Crystal record: NbMnPd6 (P4/mmm)

NbMnPd6 was derived from TaMnNi6 (P4/mmm; itself a constructed crystal) by replacing Ni by Pd, then replacing Ta by Nb.

How was it computed?
The geometry is from PBEsol (our DFT code, 420 eV cutoff) under symmetry constraints. Values from the hybrid HSE06 (our DFT code), the machine-learned potential MACE-MPA-0 and r2SCAN (our DFT code) follow a separate relaxation.

Computing times, on virtual CPUs of a shared AMD EPYC server
Method | k-points | One run
PBEsol (our DFT code) | 7×7×10 | 54 s on 1 CPU
r2SCAN (our DFT code) | 7×7×10 | 60 s on 1 CPU
OFR2 (VASP) | 7×7×10 | not given
HSE06 (our DFT code) | 6×6×8 | 52 s on 12 CPUs
MACE-MPA-0 | n/a | under 1 s on 1 CPU
PBEsol+DMFT (w2dynamics) | 10×8×8 | not given
One run is the wall time to compute the 8-atom cell from scratch, at fixed geometry with those k-points, plus any analysis of its bands, orbitals and charges, which differs between methods. DMFT's k-points and times are for primitive cells, which can have fewer atoms, and one run covers its bands and all the iterations of its loop.

The formation energy's elemental references include antiferromagnetic fcc Mn. HSE06 tends to make a metal's bands too wide and its moments too large, so a GGA is often nearer to measurement. The density of states is a broadened average over interpolated bands, and can be 20% or more from the value at the Fermi level itself. Bulk NbMnPd6 was computed with parallel spins. At its relaxed geometry under PBEsol, the lower of two antiparallel starts ends within 15 meV per magnetic atom, so the true order is left open.

Where are the atoms?
Tetragonal, P4/mmm (No. 123), with a = 5.504 Å, c = 3.874 Å
Mn 1c (1/2, 1/2, 0)
Pd 2f (0, 1/2, 0), 4k (0.248, 0.248, 1/2)
Nb 1a (0, 0, 0)

What is known of its stability?
At 0 K, PBEsol finds no imaginary vibration at the zone centre.

What does the calculation predict?
Property | PBEsol | HSE06 | MACE-MPA-0 | r2SCAN
Formation energy (eV/atom) | −0.371 | −0.606 | −0.380 | −0.461
Spin moment per atom (μB) | 0.57 | 0.61 | n/a | 0.58
Volume per atom (Å³) | 14.67 | 15.11 | 15.53 | 15.07
Bulk modulus (GPa) | 202 | n/a | 179 | 186
Density of states at E_F (states/eV per atom) | 0.36 | 0.17 | n/a | 0.33
Shear modulus (GPa) | 92 | n/a | 86 | 82
Debye temperature from elasticity (K) | 391 | n/a | 381 | 371
Highest phonon at Γ (cm⁻¹) | 218 | n/a | 205 | 210

It has no band gap in PBEsol. It has none in HSE06 either. Dynamical mean-field theory (PBEsol+DMFT in w2dynamics; U = 6 eV and J = 0.76 eV on Mn d; U = 3 eV and J = 0.48 eV on Nb d; U = 5.1 eV and J = 0.7 eV on Pd d) describes the paramagnet at 600 K. Such results depend on U and J. The paramagnet is a semimetal, or has a gap too narrow to survive at this temperature. It has unscreened d moments of up to 4.1 μB.